Relaxed structures: La2O3

Biaxial strain was applied to La2O3 in the (100) plane. Positive strain is tensile. The atoms and the rest of the lattice relaxed, so that the only stress is the imposed one.

La2O3 (Pnma), relaxed in r2SCAN (VASP):
{"group": "Pnma", "cell": {"a": 6.297, "b": 3.595, "c": 13.948}, "sites": [["La", "4c", 0.2028, 0.25, 0.8042], ["La", "4c", 0.2478, 0.75, 0.5569], ["O", "4c", 0.044, 0.25, 0.6169], ["O", "4c", 0.1165, 0.25, 0.2199], ["O", "4c", 0.1483, 0.75, 0.9397]]}

La2O3 (Pnma), -1% biaxial strain in the (100) plane, relaxed in r2SCAN (VASP):
{"group": "Pnma", "cell": {"a": 6.354, "b": 3.56, "c": 13.806}, "sites": [["La", "4c", 0.1963, 0.25, 0.8037], ["La", "4c", 0.2448, 0.75, 0.5551], ["O", "4c", 0.037, 0.25, 0.6141], ["O", "4c", 0.1213, 0.25, 0.2197], ["O", "4c", 0.145, 0.75, 0.9386]]}

La2O3 (Pnma), -1% biaxial strain in the (100) plane, relaxed in PBEsol (VASP):
{"group": "Pnma", "cell": {"a": 6.29, "b": 3.541, "c": 13.669}, "sites": [["La", "4c", 0.1945, 0.25, 0.8029], ["La", "4c", 0.2454, 0.75, 0.5551], ["O", "4c", 0.0388, 0.25, 0.6162], ["O", "4c", 0.1212, 0.25, 0.2195], ["O", "4c", 0.1452, 0.75, 0.9387]]}

La2O3 (Pnma), -0.5% biaxial strain in the (100) plane, relaxed in r2SCAN (VASP):
{"group": "Pnma", "cell": {"a": 6.325, "b": 3.578, "c": 13.876}, "sites": [["La", "4c", 0.199, 0.25, 0.8041], ["La", "4c", 0.246, 0.75, 0.556], ["O", "4c", 0.0399, 0.25, 0.6152], ["O", "4c", 0.1194, 0.25, 0.2199], ["O", "4c", 0.1464, 0.75, 0.9391]]}

La2O3 (Pnma), -0.5% biaxial strain in the (100) plane, relaxed in PBEsol (VASP):
{"group": "Pnma", "cell": {"a": 6.261, "b": 3.559, "c": 13.738}, "sites": [["La", "4c", 0.1983, 0.25, 0.8032], ["La", "4c", 0.247, 0.75, 0.5561], ["O", "4c", 0.043, 0.25, 0.6179], ["O", "4c", 0.1184, 0.25, 0.2196], ["O", "4c", 0.1473, 0.75, 0.9394]]}

La2O3 (Pnma), +0.5% biaxial strain in the (100) plane, relaxed in r2SCAN (VASP):
{"group": "Pnma", "cell": {"a": 6.27, "b": 3.614, "c": 14.015}, "sites": [["La", "4c", 0.2064, 0.25, 0.8043], ["La", "4c", 0.2497, 0.75, 0.558], ["O", "4c", 0.0491, 0.25, 0.619], ["O", "4c", 0.1132, 0.25, 0.22], ["O", "4c", 0.1506, 0.75, 0.9403]]}

La2O3 (Pnma), +0.5% biaxial strain in the (100) plane, relaxed in PBEsol (VASP):
{"group": "Pnma", "cell": {"a": 6.206, "b": 3.595, "c": 13.876}, "sites": [["La", "4c", 0.2059, 0.25, 0.8035], ["La", "4c", 0.2491, 0.25, 0.0583], ["O", "4c", 0.0534, 0.25, 0.6221], ["O", "4c", 0.1116, 0.25, 0.2198], ["O", "4c", 0.1521, 0.75, 0.9407]]}

La2O3 (Pnma), +1% biaxial strain in the (100) plane, relaxed in r2SCAN (VASP):
{"group": "Pnma", "cell": {"a": 6.244, "b": 3.632, "c": 14.085}, "sites": [["La", "4c", 0.2102, 0.25, 0.8043], ["La", "4c", 0.2482, 0.25, 0.0592], ["O", "4c", 0.0546, 0.25, 0.6213], ["O", "4c", 0.1095, 0.25, 0.2201], ["O", "4c", 0.1531, 0.75, 0.941]]}

La2O3 (Pnma), +1% biaxial strain in the (100) plane, relaxed in PBEsol (VASP):
{"group": "Pnma", "cell": {"a": 6.181, "b": 3.613, "c": 13.945}, "sites": [["La", "4c", 0.2102, 0.25, 0.8035], ["La", "4c", 0.2467, 0.25, 0.0597], ["O", "4c", 0.0597, 0.25, 0.6247], ["O", "4c", 0.1074, 0.25, 0.22], ["O", "4c", 0.155, 0.75, 0.9415]]}

La2O3 (Pnma), +1% biaxial strain in the (100) plane, other dimensions held, relaxed in r2SCAN (VASP):
{"group": "Pnma", "cell": {"a": 6.297, "b": 3.632, "c": 14.085}, "sites": [["La", "4c", 0.2129, 0.25, 0.8042], ["La", "4c", 0.2465, 0.25, 0.0596], ["O", "4c", 0.0568, 0.25, 0.6219], ["O", "4c", 0.109, 0.25, 0.2202], ["O", "4c", 0.1533, 0.75, 0.9409]]}

La2O3 (Pnma), +1% biaxial strain in the (100) plane, other dimensions held, relaxed in PBEsol (VASP):
{"group": "Pnma", "cell": {"a": 6.233, "b": 3.613, "c": 13.945}, "sites": [["La", "4c", 0.2136, 0.25, 0.8034], ["La", "4c", 0.2444, 0.25, 0.0604], ["O", "4c", 0.0635, 0.25, 0.626], ["O", "4c", 0.1055, 0.25, 0.2201], ["O", "4c", 0.1556, 0.75, 0.9416]]}
